Relaxed structures from a DFT study of Mo on Si's site in SiC (P63mc)

They can include metastable forms and reference structures, such as a clean host or a free molecule. Learned potentials proposed many of the starting structures, and made any amorphous part.

A periodic cell (C200MoSi199, net moment 2 μB), relaxed in HSE06:
400
Lattice="15.3638 0 0 -7.6819 13.3055 0 0 0 20.1123" pbc="T T T"
Si 0 0 -0.001
Si 3.073 0 0
Si 6.145 0 -0.001
Si 9.219 0.001 -0.002
Si 12.29 0.001 -0.002
Si -1.537 2.662 -0.001
Si 1.536 2.661 -0.001
Si 4.609 2.661 -0.001
Si 7.682 2.662 -0.001
Si 10.755 2.662 -0.001
Si -3.073 5.322 -0.001
Si -0.001 5.323 -0.002
Si 6.146 5.323 -0.002
Si 9.218 5.322 -0.001
Si -4.609 7.983 -0.001
Si -1.537 7.983 -0.002
Si 7.682 7.983 -0.002
Si -6.146 10.645 -0.001
Si -3.073 10.645 -0.001
C 0 0 1.886
C 3.073 0 1.886
C 6.145 0 1.886
C 9.219 0.001 1.883
C 12.29 0.001 1.883
C -1.537 2.662 1.885
C 1.537 2.661 1.886
C 4.608 2.661 1.886
C 7.682 2.662 1.885
C 10.755 2.661 1.885
C -3.073 5.322 1.885
C -0.001 5.323 1.883
C 3.073 5.324 1.882
C 6.146 5.323 1.883
C 9.218 5.322 1.885
C -4.609 7.983 1.885
C -1.536 7.983 1.883
C 1.536 7.984 1.883
C 4.609 7.984 1.883
C 7.682 7.983 1.883
C -6.146 10.645 1.886
C -3.073 10.645 1.886
C 0.001 10.644 1.882
C 3.073 10.644 1.883
C 6.144 10.644 1.882
Si -0.001 1.775 2.512
Si 3.073 1.773 2.516
Si 6.146 1.775 2.512
Si 9.218 1.774 2.513
Si 12.291 1.774 2.513
Si -1.537 4.436 2.513
Si 1.536 4.437 2.51
Si 4.609 4.437 2.51
Si 7.682 4.436 2.513
Si 10.755 4.435 2.514
Si -3.073 7.096 2.513
Si 0 7.097 2.512
Si 3.073 7.097 2.512
Si 6.145 7.097 2.512
Si 9.218 7.096 2.513
Si -4.609 9.756 2.512
Si -1.535 9.757 2.51
Si 1.537 9.757 2.512
Si 4.609 9.757 2.512
Si 7.68 9.757 2.51
Si -6.144 12.419 2.516
Si -3.074 12.419 2.516
Si 0.001 12.418 2.51
Si 3.073 12.418 2.512
Si 6.144 12.418 2.51
C -0.001 1.775 4.403
C 3.073 1.773 4.411
C 6.146 1.775 4.403
C 9.218 1.774 4.405
C 12.291 1.774 4.405
C -1.536 4.436 4.405
C 1.537 4.439 4.4
C 4.609 4.439 4.4
C 7.682 4.436 4.405
C 10.755 4.435 4.406
C -3.073 7.096 4.405
C 0.001 7.097 4.403
C 3.073 7.098 4.404
C 6.145 7.097 4.403
C 9.218 7.096 4.405
C -4.609 9.756 4.403
C -1.533 9.756 4.4
C 1.537 9.757 4.404
C 4.608 9.757 4.404
C 7.678 9.756 4.4
C -6.144 12.419 4.411
C -3.074 12.419 4.411
C 0.003 12.416 4.4
C 3.073 12.418 4.403
C 6.142 12.416 4.4
Si 3.073 0 5.041
Si 9.22 -0.001 5.024
Si 12.289 -0.001 5.024
Si -1.537 2.662 5.026
Si 1.534 2.668 5.019
Si 4.611 2.668 5.019
Si 7.682 2.662 5.026
Si 10.755 2.661 5.026
Si -3.073 5.322 5.026
Si 0 5.324 5.024
Si 3.073 5.324 5.024
Si 6.145 5.324 5.024
Si 9.218 5.322 5.026
Si -4.609 7.983 5.026
Si -1.535 7.983 5.024
Si 1.537 7.984 5.025
Si 4.609 7.984 5.025
Si 7.68 7.983 5.024
Si -3.068 10.64 5.019
Si 0.002 10.644 5.024
Si 3.073 10.644 5.025
Si 6.144 10.644 5.024
Si 9.214 10.64 5.019
Si -1.53 13.304 5.019
Si 7.675 13.304 5.019
C -1.537 2.662 6.913
C 1.533 2.675 6.898
C 4.612 2.675 6.898
C 7.683 2.662 6.913
C 10.755 2.661 6.913
C -3.073 5.323 6.913
C 0 5.326 6.909
C 3.073 5.324 6.911
C 6.146 5.326 6.909
C 9.218 5.323 6.913
C -4.609 7.982 6.913
C -1.533 7.982 6.909
C 1.537 7.984 6.911
C 4.608 7.984 6.911
C 7.679 7.982 6.909
C -3.063 10.635 6.899
C 0.002 10.644 6.911
C 3.073 10.644 6.911
C 6.144 10.644 6.911
C 9.208 10.635 6.898
C -1.523 13.302 6.898
C 1.54 13.304 6.909
C 4.606 13.304 6.909
C 7.668 13.302 6.898
C 3.073 0 6.96
Si 1.499 0.909 7.521
Si 4.646 0.909 7.521
Si 7.69 0.886 7.54
Si 10.755 0.886 7.541
Si 13.819 0.886 7.54
Si 9.219 3.549 7.542
Si 12.29 3.549 7.542
Si -0.004 3.556 7.54
Si 3.073 3.55 7.537
Si 6.149 3.556 7.54
Si -1.536 6.21 7.54
Si 1.536 6.211 7.541
Si 4.609 6.211 7.541
Si 7.681 6.21 7.54
Si 10.755 6.208 7.542
Si -3.068 8.864 7.54
Si 0.001 8.87 7.541
Si 3.073 8.871 7.541
Si 6.144 8.87 7.541
Si 9.213 8.864 7.54
Si -4.609 11.488 7.521
Si -1.535 11.531 7.537
Si 1.538 11.531 7.541
Si 4.608 11.531 7.541
Si 7.68 11.531 7.537
C 7.712 0.889 9.432
C 10.755 0.888 9.432
C 13.797 0.889 9.432
C 1.393 0.97 9.384
C 4.752 0.97 9.384
C -0.017 3.574 9.432
C 3.073 3.551 9.432
C 6.162 3.574 9.432
C 9.221 3.55 9.433
C 12.288 3.55 9.433
C -1.538 6.209 9.432
C 1.536 6.212 9.433
C 4.609 6.212 9.433
C 7.683 6.209 9.432
C 10.755 6.206 9.433
C -3.059 8.843 9.432
C 9.204 8.843 9.432
C 0.002 8.869 9.433
C 3.073 8.871 9.433
C 6.143 8.869 9.433
C -4.609 11.366 9.384
C -1.534 11.53 9.432
C 1.539 11.531 9.433
C 4.607 11.53 9.433
C 7.68 11.53 9.432
Mo 3.073 0 9.956
Si 6.188 0.002 10.06
Si 15.321 0.002 10.06
Si 1.514 2.697 10.06
Si 4.631 2.697 10.06
Si 7.688 2.665 10.054
Si 10.755 2.662 10.055
Si 13.821 2.665 10.054
Si -3.073 5.322 10.055
Si -0.005 5.334 10.057
Si 3.073 5.327 10.055
Si 6.15 5.334 10.057
Si 9.218 5.322 10.055
Si -1.529 7.974 10.057
Si 1.538 7.984 10.055
Si 4.607 7.984 10.055
Si 7.674 7.974 10.057
Si 10.755 7.977 10.054
Si -3.053 10.607 10.06
Si 0.004 10.642 10.055
Si 3.073 10.643 10.055
Si 6.141 10.642 10.055
Si 9.198 10.607 10.06
Si 1.549 13.304 10.057
Si 4.597 13.304 10.057
C 6.151 -0.001 11.945
C 9.221 -0.001 11.943
C 12.288 -0.001 11.943
C 15.358 -0.001 11.945
C -1.537 2.662 11.941
C 1.534 2.667 11.945
C 4.611 2.667 11.945
C 7.682 2.662 11.941
C 10.755 2.661 11.941
C -3.073 5.322 11.941
C 0 5.325 11.943
C 3.073 5.324 11.942
C 6.146 5.325 11.943
C 9.218 5.322 11.941
C -4.609 7.983 11.941
C -1.534 7.982 11.943
C 1.537 7.984 11.942
C 4.609 7.984 11.942
C 7.679 7.982 11.943
C -3.069 10.64 11.945
C 0.001 10.644 11.942
C 3.073 10.644 11.942
C 6.144 10.644 11.942
C 9.214 10.64 11.945
C 3.073 0 12.024
Si -0.001 1.775 12.571
Si 3.073 1.782 12.583
Si 6.146 1.775 12.571
Si 9.219 1.774 12.57
Si 12.29 1.774 12.57
Si -1.536 4.436 12.57
Si 1.535 4.439 12.574
Si 4.61 4.439 12.574
Si 7.682 4.436 12.57
Si 10.755 4.435 12.57
Si -3.072 7.096 12.57
Si 0.001 7.097 12.573
Si 3.073 7.097 12.571
Si 6.144 7.097 12.573
Si 9.218 7.096 12.57
Si -4.609 9.757 12.571
Si -1.534 9.755 12.574
Si 1.537 9.757 12.571
Si 4.608 9.757 12.571
Si 7.679 9.755 12.574
Si -6.152 12.415 12.583
Si -3.066 12.415 12.583
Si 0.004 12.418 12.574
Si 3.073 12.418 12.573
Si 6.142 12.418 12.574
C 0 1.774 14.464
C 3.073 1.783 14.476
C 6.145 1.774 14.464
C 9.218 1.774 14.462
C 12.291 1.774 14.462
C -1.536 4.435 14.462
C 1.536 4.438 14.465
C 4.61 4.438 14.465
C 7.682 4.435 14.462
C 10.755 4.435 14.462
C -3.073 7.097 14.462
C 0 7.097 14.464
C 3.073 7.097 14.463
C 6.145 7.097 14.464
C 9.218 7.097 14.462
C -4.609 9.758 14.464
C -1.535 9.756 14.465
C 1.537 9.757 14.463
C 4.609 9.757 14.463
C 7.68 9.756 14.465
C -6.154 12.414 14.476
C -3.065 12.414 14.476
C 0.002 12.418 14.465
C 3.073 12.418 14.464
C 6.143 12.418 14.465
Si 3.073 0 15.082
Si 6.148 0 15.089
Si 9.219 0 15.085
Si 12.29 0 15.085
Si 15.361 0 15.089
Si -1.536 2.661 15.084
Si 1.535 2.664 15.089
Si 4.61 2.664 15.089
Si 7.682 2.661 15.084
Si 10.755 2.661 15.083
Si -3.073 5.322 15.083
Si -0.001 5.323 15.085
Si 3.073 5.323 15.085
Si 6.146 5.323 15.085
Si 9.218 5.322 15.083
Si -4.609 7.984 15.084
Si -1.536 7.983 15.085
Si 1.536 7.984 15.084
Si 4.609 7.984 15.084
Si 7.682 7.983 15.085
Si -3.071 10.642 15.089
Si 0.001 10.644 15.085
Si 3.073 10.644 15.084
Si 6.144 10.644 15.085
Si 9.216 10.642 15.089
C -0.002 0.001 16.974
C 3.073 0 16.97
C 6.147 0.001 16.974
C 9.218 0.001 16.971
C 12.291 0.001 16.971
C -1.537 2.661 16.97
C 1.535 2.662 16.974
C 4.61 2.662 16.974
C 7.682 2.662 16.97
C 10.755 2.662 16.969
C -3.073 5.322 16.969
C -0.001 5.322 16.971
C 3.073 5.323 16.971
C 6.146 5.322 16.971
C 9.218 5.322 16.969
C -4.609 7.983 16.97
C -1.537 7.983 16.971
C 1.536 7.984 16.97
C 4.609 7.984 16.97
C 7.682 7.983 16.971
C -6.146 10.643 16.974
C -3.073 10.643 16.974
C 0 10.645 16.971
C 3.073 10.645 16.97
C 6.145 10.645 16.971
Si 1.536 0.887 17.6
Si 4.609 0.887 17.6
Si 7.682 0.888 17.6
Si 10.755 0.888 17.598
Si 13.827 0.888 17.6
Si -0.001 3.549 17.6
Si 3.073 3.548 17.6
Si 6.146 3.549 17.6
Si 9.218 3.548 17.598
Si 12.291 3.548 17.598
Si -1.537 6.209 17.598
Si 1.536 6.209 17.598
Si 4.609 6.209 17.598
Si 7.682 6.209 17.598
Si 10.755 6.209 17.598
Si -3.073 8.87 17.6
Si 0 8.87 17.598
Si 3.073 8.871 17.598
Si 6.146 8.87 17.598
Si 9.218 8.87 17.6
Si -4.609 11.532 17.6
Si -1.536 11.532 17.6
Si 1.536 11.532 17.598
Si 4.609 11.532 17.598
Si 7.682 11.532 17.6
C 1.536 0.887 19.492
C 4.609 0.887 19.492
C 7.682 0.888 19.492
C 10.755 0.888 19.49
C 13.827 0.888 19.492
C -0.001 3.548 19.492
C 3.073 3.549 19.491
C 6.146 3.548 19.492
C 9.218 3.548 19.49
C 12.291 3.548 19.49
C -1.537 6.209 19.49
C 1.536 6.21 19.49
C 4.609 6.21 19.49
C 7.682 6.209 19.49
C 10.755 6.209 19.49
C -3.073 8.87 19.492
C 0 8.87 19.49
C 3.073 8.871 19.49
C 6.146 8.87 19.49
C 9.218 8.87 19.492
C -4.609 11.532 19.492
C -1.536 11.532 19.491
C 1.537 11.532 19.49
C 4.609 11.532 19.49
C 7.682 11.532 19.491
Si 3.073 5.323 20.11
Si 1.536 7.984 20.11
Si 4.609 7.984 20.11
Si 0 10.644 20.11
Si 3.073 10.645 20.11
Si 6.145 10.644 20.11

A periodic cell (C200MoSi199, charge +2), relaxed in DD-r2SCAN (15.1% exact exchange):
400
Lattice="15.3472 0 0 -7.6736 13.291 0 0 0 20.0951" pbc="T T T"
C 0 0.003 1.881
C 3.059 0.004 1.88
C 6.082 0.033 1.865
C 9.264 0.033 1.865
C 12.287 0.004 1.88
C -1.534 2.659 1.882
C 1.533 2.659 1.882
C 4.596 2.666 1.88
C 7.673 2.665 1.883
C 10.75 2.666 1.88
C -3.068 5.316 1.881
C -0.001 5.316 1.882
C 3.067 5.315 1.881
C 6.137 5.319 1.883
C 9.209 5.319 1.883
C -1.537 7.965 1.88
C 1.536 7.965 1.88
C 4.605 7.973 1.883
C 7.673 7.975 1.883
C 10.742 7.973 1.883
C -3.075 10.63 1.883
C -0.001 10.568 1.865
C 3.074 10.63 1.883
C 6.14 10.633 1.883
C 9.206 10.633 1.883
Si 0 1.774 2.514
Si 3.06 1.778 2.516
Si 6.128 1.833 2.528
Si 9.219 1.833 2.528
Si 12.286 1.778 2.516
Si -1.534 4.43 2.514
Si 1.533 4.43 2.514
Si 4.601 4.442 2.515
Si 7.673 4.449 2.515
Si 10.745 4.442 2.515
Si -3.079 7.081 2.515
Si 0 7.079 2.516
Si 3.078 7.081 2.515
Si 6.141 7.09 2.514
Si 9.205 7.09 2.514
Si -4.62 9.738 2.515
Si -1.582 9.708 2.528
Si 1.581 9.708 2.528
Si 4.619 9.738 2.515
Si 7.673 9.744 2.514
Si -6.151 12.402 2.515
Si -3.127 12.385 2.528
Mo 0 12.406 2.508
Si 3.126 12.385 2.528
Si 6.15 12.402 2.515
C -0.001 1.773 4.403
C 3.068 1.773 4.404
C 6.136 1.781 4.406
C 9.211 1.781 4.406
C 12.278 1.773 4.404
C -1.535 4.431 4.403
C 1.534 4.431 4.403
C 4.603 4.434 4.403
C 7.673 4.433 4.403
C 10.743 4.434 4.403
C -3.072 7.087 4.402
C 0 7.088 4.404
C 3.071 7.087 4.403
C 6.139 7.089 4.403
C 9.207 7.089 4.403
C -4.606 9.746 4.403
C -1.541 9.741 4.406
C 1.54 9.741 4.406
C 4.605 9.746 4.403
C 7.673 9.746 4.403
C -6.142 12.404 4.402
C -3.078 12.404 4.406
C 0 12.406 4.436
C 3.077 12.404 4.406
C 6.141 12.404 4.402
Si -0.001 0.003 5.029
Si 3.051 0.006 5.034
Si 6.083 0.033 5.049
Si 9.264 0.033 5.049
Si 12.295 0.006 5.034
Si -1.531 2.661 5.029
Si 1.53 2.661 5.028
Si 4.59 2.671 5.034
Si 7.673 2.672 5.038
Si 10.756 2.671 5.034
Si -3.068 5.316 5.029
Si 0 5.312 5.029
Si 3.067 5.316 5.029
Si 6.137 5.321 5.029
Si 9.209 5.321 5.03
Si -1.539 7.957 5.034
Si 1.538 7.957 5.034
Si 4.607 7.972 5.029
Si 7.673 7.975 5.028
Si 10.74 7.972 5.029
Si -3.081 10.626 5.038
Si 0 10.569 5.049
Si 3.081 10.627 5.038
Si 6.142 10.632 5.029
Si 9.204 10.632 5.029
C -0.001 0 6.909
C 3.067 0.001 6.91
C 6.138 0.001 6.909
C 9.208 0.001 6.909
C 12.279 0.001 6.91
C -1.535 2.659 6.909
C 1.534 2.659 6.909
C 4.603 2.66 6.91
C 7.673 2.66 6.91
C 10.743 2.66 6.91
C -3.07 5.317 6.909
C -0.001 5.316 6.909
C 3.069 5.317 6.909
C 6.138 5.317 6.909
C 9.208 5.317 6.909
C -4.605 7.975 6.909
C -1.536 7.974 6.91
C 1.535 7.973 6.91
C 4.604 7.975 6.909
C 7.673 7.975 6.908
C -6.14 10.633 6.909
C -3.071 10.632 6.91
C 0 10.633 6.909
C 3.07 10.632 6.91
C 6.139 10.633 6.909
Si 1.531 0.888 7.542
Si 4.594 0.892 7.546
Si 7.673 0.893 7.544
Si 10.752 0.892 7.546
Si 13.815 0.888 7.542
Si -0.001 3.545 7.541
Si 3.066 3.547 7.542
Si 6.136 3.549 7.543
Si 9.21 3.549 7.543
Si 12.281 3.547 7.543
Si -1.535 6.199 7.542
Si 1.534 6.199 7.542
Si 4.604 6.203 7.541
Si 7.673 6.204 7.541
Si 10.743 6.203 7.541
Si 0 8.85 7.546
Si -3.073 8.857 7.543
Si 3.072 8.857 7.543
Si 6.14 8.86 7.541
Si 9.207 8.86 7.541
Si -4.61 11.519 7.543
Si -1.541 11.516 7.544
Si 1.54 11.516 7.544
Si 4.609 11.519 7.543
Si 7.673 11.519 7.541
C 1.534 0.887 9.428
C 4.604 0.886 9.428
C 7.673 0.886 9.425
C 10.742 0.887 9.428
C 13.812 0.887 9.428
C -0.001 3.545 9.428
C 3.069 3.545 9.428
C 6.138 3.545 9.428
C 9.208 3.545 9.428
C 12.277 3.545 9.428
C -1.535 6.203 9.428
C 1.534 6.203 9.428
C 4.604 6.203 9.427
C 7.673 6.203 9.427
C 10.742 6.203 9.427
C -3.07 8.861 9.428
C -0.001 8.861 9.428
C 3.069 8.861 9.427
C 6.138 8.861 9.427
C 9.208 8.861 9.427
C -4.605 11.519 9.427
C -1.535 11.519 9.425
C 1.534 11.52 9.425
C 4.604 11.519 9.427
C 7.673 11.519 9.427
Si 6.138 0.001 10.05
Si 9.208 0.001 10.05
Si 7.673 2.661 10.05
Si 7.673 7.975 10.05
Si -3.072 10.632 10.05
Si -0.001 10.633 10.05
Si 3.071 10.632 10.05
Si 6.139 10.632 10.05
Si 9.207 10.632 10.05
Si -0.001 0 10.05
Si 3.067 0 10.05
Si 12.279 0 10.051
Si -1.535 2.659 10.051
Si 1.534 2.659 10.051
Si 4.603 2.661 10.05
Si 10.743 2.661 10.051
Si -3.07 5.317 10.051
Si -0.001 5.316 10.051
Si 3.069 5.317 10.05
Si 6.139 5.318 10.05
Si 9.208 5.318 10.05
Si -1.537 7.974 10.05
Si 1.536 7.973 10.05
Si 4.605 7.974 10.05
Si 10.741 7.974 10.05
C -0.001 0.001 11.932
C 3.069 0.001 11.932
C 6.138 0 11.931
C 9.208 0.001 11.931
C 12.277 0.001 11.932
C -1.535 2.659 11.932
C 1.534 2.659 11.932
C 4.603 2.659 11.932
C 7.673 2.659 11.931
C 10.743 2.659 11.932
C -3.07 5.317 11.932
C -0.001 5.317 11.932
C 3.069 5.317 11.932
C 6.138 5.317 11.932
C 9.208 5.317 11.932
C -4.605 7.975 11.932
C -1.535 7.975 11.932
C 1.534 7.975 11.932
C 4.604 7.975 11.932
C 7.673 7.975 11.932
C -6.14 10.633 11.932
C -3.07 10.633 11.931
C -0.001 10.633 11.931
C 3.069 10.633 11.931
C 6.138 10.633 11.932
Si -0.001 1.773 12.56
Si 3.068 1.773 12.559
Si 6.138 1.773 12.558
Si 9.208 1.774 12.558
Si 12.278 1.773 12.559
Si -1.535 4.431 12.56
Si 1.534 4.431 12.56
Si 4.603 4.432 12.559
Si 7.673 4.432 12.559
Si 10.742 4.432 12.559
Si -3.071 7.089 12.559
Si -0.001 7.088 12.559
Si 3.069 7.089 12.559
Si 6.138 7.089 12.56
Si 9.207 7.089 12.56
Si -4.606 9.747 12.559
Si -1.536 9.746 12.558
Si 1.535 9.746 12.558
Si 4.604 9.747 12.559
Si 7.673 9.747 12.56
Si -6.14 12.405 12.559
Si -3.071 12.405 12.558
Si -0.001 12.405 12.557
Si 3.07 12.405 12.558
Si 6.139 12.405 12.559
C -0.001 1.772 14.45
C 3.069 1.773 14.45
C 6.138 1.773 14.449
C 9.208 1.773 14.449
C 12.277 1.773 14.45
C 1.534 4.431 14.45
C 4.604 4.431 14.45
C 7.673 4.432 14.449
C 10.742 4.431 14.45
C -3.07 7.089 14.45
C -0.001 7.089 14.45
C 3.069 7.089 14.45
C -4.606 9.747 14.449
C -1.536 9.747 14.449
C 1.534 9.747 14.449
C 4.604 9.747 14.449
C -6.14 12.405 14.45
C -3.071 12.405 14.449
C -0.001 12.405 14.449
C 3.069 12.405 14.449
C 6.138 12.405 14.45
C -1.535 4.431 14.45
C 6.138 7.089 14.45
C 9.207 7.089 14.45
C 7.673 9.747 14.45
Si -0.001 0.001 15.068
Si 3.067 0.001 15.065
Si 6.137 0.001 15.061
Si 9.209 0.001 15.061
Si 12.279 0.001 15.065
Si -1.535 2.659 15.068
Si 1.533 2.659 15.068
Si 4.603 2.66 15.065
Si 7.673 2.661 15.064
Si 10.743 2.66 15.065
Si -3.07 5.317 15.068
Si -0.001 5.316 15.068
Si 3.069 5.317 15.068
Si 6.138 5.318 15.068
Si 9.208 5.318 15.068
Si -4.605 7.975 15.068
Si -1.536 7.973 15.065
Si 1.535 7.974 15.065
Si 4.604 7.975 15.068
Si 7.673 7.975 15.069
Si -6.14 10.633 15.068
Si -3.072 10.632 15.064
Si -0.001 10.632 15.061
Si 3.071 10.632 15.064
Si 6.139 10.633 15.068
C -0.001 0 16.954
C 3.067 0 16.953
C 6.137 0.001 16.952
C 9.209 0.001 16.952
C 12.279 0 16.953
C -1.535 2.659 16.954
C 1.534 2.659 16.954
C 4.603 2.66 16.953
C 7.673 2.661 16.952
C 10.743 2.66 16.953
C -3.07 5.317 16.954
C -0.001 5.317 16.954
C 3.069 5.317 16.954
C 6.138 5.317 16.955
C 9.208 5.317 16.955
C -4.605 7.975 16.955
C -1.537 7.974 16.953
C 1.535 7.974 16.953
C 4.604 7.975 16.955
C 7.673 7.975 16.955
C -6.14 10.633 16.955
C -3.072 10.632 16.952
C -0.001 10.632 16.952
C 3.071 10.632 16.952
C 6.139 10.633 16.955
Si 1.532 0.888 17.578
Si 4.598 0.89 17.567
Si 7.673 0.892 17.561
Si 10.748 0.89 17.567
Si 13.814 0.888 17.578
Si -0.001 3.545 17.579
Si 3.067 3.546 17.578
Si 6.137 3.548 17.577
Si 9.209 3.548 17.577
Si 12.279 3.546 17.578
Si -1.535 6.2 17.578
Si 1.534 6.2 17.578
Si 4.604 6.203 17.579
Si 7.673 6.204 17.58
Si 10.743 6.203 17.579
Si -3.072 8.859 17.577
Si -0.001 8.854 17.567
Si 3.071 8.859 17.577
Si 6.139 8.861 17.58
Si 9.207 8.861 17.58
Si -4.608 11.519 17.577
Si -1.54 11.517 17.561
Si 1.539 11.517 17.561
Si 4.607 11.519 17.577
Si 7.673 11.519 17.579
C 1.533 0.887 19.472
C 4.597 0.89 19.468
C 7.673 0.89 19.466
C 10.749 0.89 19.468
C 13.813 0.888 19.472
C 0 3.545 19.473
C 3.068 3.545 19.472
C 6.138 3.545 19.473
C 9.208 3.545 19.473
C 12.278 3.545 19.472
C -1.535 6.202 19.472
C 1.534 6.202 19.472
C 4.603 6.203 19.473
C 7.673 6.203 19.473
C 10.743 6.203 19.473
C -3.07 8.861 19.473
C -0.001 8.853 19.468
C 3.069 8.861 19.473
C 6.138 8.861 19.473
C 9.208 8.861 19.473
C -4.605 11.519 19.473
C -1.538 11.517 19.466
C 1.537 11.518 19.466
C 4.604 11.519 19.473
C 7.673 11.52 19.473
Si 6.13 0.005 20.026
Si 9.216 0.005 20.026
Si -0.001 10.623 20.026
Si 0 0 20.09
Si 3.06 -0.001 20.086
Si 12.286 -0.001 20.086
Si -1.534 2.66 20.091
Si 1.533 2.66 20.091
Si 4.601 2.667 20.086
Si 7.673 2.671 20.085
Si 10.746 2.667 20.086
Si -3.07 5.317 20.09
Si 0 5.315 20.091
Si 3.069 5.317 20.09
Si 6.138 5.321 20.091
Si 9.208 5.321 20.091
Si -1.541 7.968 20.086
Si 1.54 7.968 20.086
Si 4.607 7.973 20.091
Si 7.673 7.975 20.092
Si 10.739 7.973 20.091
Si -3.08 10.627 20.085
Si 3.079 10.627 20.085
Si 6.142 10.631 20.091
Si 9.204 10.631 20.091
